Relaxed surfaces of CoRu3Sb9Te3 (R3)

Miller indices refer to the conventional cell with roughly a = 13.1 Å, c = 8.0 Å. A slab's termination, or an adsorbate's site, needn't be the most stable one. Unless it was free, the lattice is the bulk crystal's, which may come from another functional.

A (02-21) slab (3 Co, 9 Ru, 27 Sb and 9 Te atoms), relaxed in r2SCAN with the first 16 atoms held:
48
Lattice="9.2656 0 0 -0.0384 9.2655 0 0 0 26.9594" pbc="T T F"
Sb 7.861 2.997 11.843
Sb 1.475 3.098 11.889
Sb 1.515 6.093 11.925
Te 7.883 6.081 11.879
Sb 6.135 9.211 13.329
Sb 4.674 3.139 13.375
Sb 3.141 9.175 13.382
Sb 4.616 6.018 13.477
Ru 2.35 2.261 14.21
Ru 7.002 2.274 14.203
Co 2.339 6.898 14.199
Ru 6.976 6.887 14.191
Te 0.045 1.344 15.026
Sb 0.065 7.712 15.014
Sb 1.63 4.618 15.082
Te 7.812 4.582 15.117
Sb 3.121 7.825 7.135
Te 3.322 1.489 7.171
Sb 6.311 1.651 7.264
Sb 5.943 8.027 7.465
Sb 7.818 4.531 8.659
Sb 1.439 4.595 8.887
Sb 9.247 1.345 9.091
Sb 0.01 7.907 9.088
Ru 2.388 2.297 9.513
Ru 2.343 6.926 9.53
Ru 6.973 6.875 9.514
Co 6.975 2.301 9.633
Sb 6.254 0.024 10.412
Sb 4.718 3.102 10.366
Te 4.656 5.976 10.357
Te 3.175 9.236 10.466
Te 3.245 1.388 16.49
Sb 6.14 1.398 16.481
Sb 3.221 7.603 16.481
Sb 6.116 7.696 16.511
Sb 1.565 4.588 18.025
Sb 0.076 7.789 18.029
Sb 0.027 1.409 18.098
Sb 7.877 4.549 18.116
Co 6.952 2.221 18.61
Ru 2.477 2.211 18.718
Ru 2.454 6.959 18.754
Ru 6.974 6.965 18.78
Sb 4.798 3.171 19.185
Sb 6.281 0.053 19.518
Te 4.728 5.953 19.555
Te 3.196 9.242 19.836

A (02-21) slab (3 Co, 9 Ru, 27 Sb and 9 Te atoms), relaxed in r2SCAN with the first 16 atoms held:
48
Lattice="9.2656 0 0 -0.0384 9.2655 0 0 0 26.9145" pbc="T T F"
Sb 6.135 9.211 11.843
Sb 4.674 3.139 11.889
Sb 3.141 9.175 11.895
Sb 4.616 6.018 11.991
Ru 2.35 2.261 12.724
Ru 7.002 2.274 12.717
Co 2.339 6.898 12.713
Ru 6.976 6.887 12.705
Te 0.045 1.344 13.54
Sb 0.065 7.712 13.528
Sb 1.63 4.618 13.595
Te 7.812 4.582 13.631
Te 3.289 1.429 15.025
Sb 3.228 7.611 14.989
Sb 6.108 7.712 15.036
Sb 6.187 1.441 15.072
Sb 7.74 4.499 7.296
Sb 1.457 4.576 7.297
Sb -0.029 7.827 7.613
Sb 9.21 1.366 7.659
Ru 2.275 2.318 8.152
Ru 2.254 6.846 8.184
Ru 6.981 6.81 8.194
Co 7.026 2.333 8.268
Sb 4.694 3.068 8.889
Te 4.619 5.958 8.907
Te 3.172 9.222 8.883
Sb 6.184 9.26 8.879
Sb 7.869 3.033 10.408
Sb 1.48 3.104 10.429
Te 7.859 6.052 10.42
Sb 1.505 6.077 10.473
Sb 1.549 4.613 16.527
Sb 0.05 1.444 16.642
Sb 7.866 4.597 16.567
Sb 0.075 7.83 16.571
Ru 2.434 2.29 17.324
Co 7 2.324 17.302
Ru 2.388 6.951 17.378
Ru 7.017 6.953 17.41
Sb 4.756 3.243 17.661
Sb 6.21 0.036 17.983
Te 4.7 5.938 18.147
Te 3.318 0.003 18.41
Sb 7.808 3.055 19.632
Sb 1.478 5.919 19.617
Sb 1.478 3.019 19.718
Te 7.892 6.003 19.729

A (11-20) slab (2 Co, 6 Ru, 18 Sb and 6 Te atoms), relaxed in r2SCAN with the first 11 atoms held:
32
Lattice="8.0132 0 0 2.7007 7.5914 0 0 0 26.4491" pbc="T T F"
Te 1.013 0.717 11.547
Ru 6.701 1.903 11.616
Sb 4.376 3.113 11.644
Ru 4.022 5.706 11.62
Te 7.976 3.941 12.66
Sb 6.334 6.329 12.701
Sb 2.796 1.936 13.748
Sb 6.249 0.708 13.897
Te 2.746 5.802 13.896
Co 4.008 0.005 14.88
Ru 9.364 3.806 14.867
Te 5.322 1.996 7.244
Sb 3.529 4.356 7.279
Sb 8.136 5.608 7.52
Ru 6.814 7.55 8.383
Co 1.388 3.875 8.525
Sb 7.044 3.157 9.314
Sb 5.273 5.575 9.293
Sb 2.667 1.922 9.436
Sb 9.762 5.186 10.517
Sb 8.081 7.5 10.584
Sb 8.022 1.832 15.877
Sb 4.466 7.014 15.884
Sb 7.978 5.711 16.062
Sb 4.346 1.334 17.045
Sb 2.658 3.668 17.139
Te 6.203 4.386 17.892
Ru 6.697 1.869 18.025
Ru 4.012 5.726 18.006
Sb 9.793 6.957 18.056
Te 2.615 0.114 19.158
Sb 0.938 2.44 19.218

A (13-41) slab (4 Co, 12 Ru, 36 Sb and 12 Te atoms), relaxed in r2SCAN with the first 26 atoms held:
64
Lattice="9.2656 0 0 4.5559 14.6682 0 0 0 26.1185" pbc="T T F"
Sb 6.096 14.147 11.004
Sb 12.368 14.096 11.043
Ru 6.938 11.669 11.088
Co 11.566 11.677 11.099
Te 7.773 9.19 11.238
Sb 10.857 9.235 11.216
Te 3.25 5.758 11.566
Sb 6.148 5.754 11.614
Sb 9.307 2.494 12.057
Sb 9.292 12.192 12.129
Ru 2.369 1.411 12.569
Ru 6.983 1.397 12.571
Te 4.678 0.27 13.056
Sb 9.249 5.194 13.063
Sb 12.455 11.634 13.484
Sb 6.069 11.716 13.56
Sb 10.768 8.27 13.931
Ru 2.343 5.792 14.014
Co 6.972 5.801 14.025
Sb 7.774 8.219 13.969
Sb 6.263 3.358 14.143
Te 3.179 3.313 14.165
Sb 6.11 14.546 14.54
Te 12.478 14.549 14.492
Sb 9.268 11.285 14.983
Sb 4.698 6.315 15.056
Sb 4.55 2.352 7.462
Sb 7.703 8.905 7.618
Sb 10.518 8.964 7.985
Sb 3.155 5.267 8.05
Te 7.902 0.397 8.227
Sb 1.562 0.481 8.244
Ru 6.871 2.817 8.238
Sb 6.098 5.288 8.172
Co 2.417 2.871 8.375
Te 7.831 11.688 8.604
Sb 10.808 11.752 8.701
Sb 9.33 3.323 9.161
Sb 4.624 8.357 9.465
Ru 2.315 7.234 9.578
Ru 6.961 7.28 9.597
Te 9.266 6.098 10.097
Sb 4.56 10.926 10.346
Sb 3.238 2.859 10.63
Sb 6.096 2.913 10.667
Ru 11.594 10.196 15.481
Ru 6.956 10.186 15.551
Te 4.627 8.999 16.044
Sb 9.232 13.992 16.032
Sb 7.89 5.78 16.359
Sb 10.774 5.879 16.454
Co 6.89 14.637 16.812
Sb 6.242 2.414 16.904
Sb 6.19 12.262 16.895
Ru 11.68 14.599 16.874
Sb 3.215 2.353 17.005
Te 12.436 12.111 17.204
Te 7.893 8.58 17.464
Sb 10.764 8.676 17.505
Sb 9.45 0.661 17.7
Sb 4.719 5.288 17.82
Ru 2.38 4.401 18.295
Ru 7.066 4.421 18.275
Te 9.359 3.31 18.888

A (10-11) slab (2 Co, 6 Ru, 18 Sb and 6 Te atoms), relaxed in r2SCAN with the first 11 atoms held:
32
Lattice="8.0132 0 0 -2.6562 7.5601 0 0 0 26.5623" pbc="T T F"
Ru -1.305 3.828 11.548
Ru 4.022 0.03 11.562
Sb 0.062 1.844 12.58
Sb 3.678 6.968 12.643
Te 0.089 5.67 12.787
Te 3.713 1.4 13.775
Sb 5.355 3.788 13.8
Ru 1.388 1.935 14.836
Sb 1.799 4.53 14.832
Co 4.053 5.72 14.833
Sb -1.72 6.923 14.948
Te -1.599 5.192 7.231
Sb 2.614 0.076 7.331
Sb 7.122 0.766 8.308
Ru 4.12 5.741 8.38
Co 1.328 1.879 8.494
Sb 3.355 3.287 8.518
Sb 0.111 3.902 9.348
Sb 1.722 6.307 9.299
Sb 5.265 1.999 10.292
Sb 1.745 0.696 10.534
Te 5.34 5.813 10.568
Sb 5.511 0.111 15.905
Sb 7.085 2.518 15.874
Sb 0.052 5.759 16.987
Te 2.673 2.079 17.114
Sb 4.441 4.591 17.088
Ru 4.178 0.139 18.015
Ru -1.276 3.706 18.074
Sb 1.099 3.409 19.146
Sb 2.825 5.718 19.206
Te 5.551 1.852 19.272
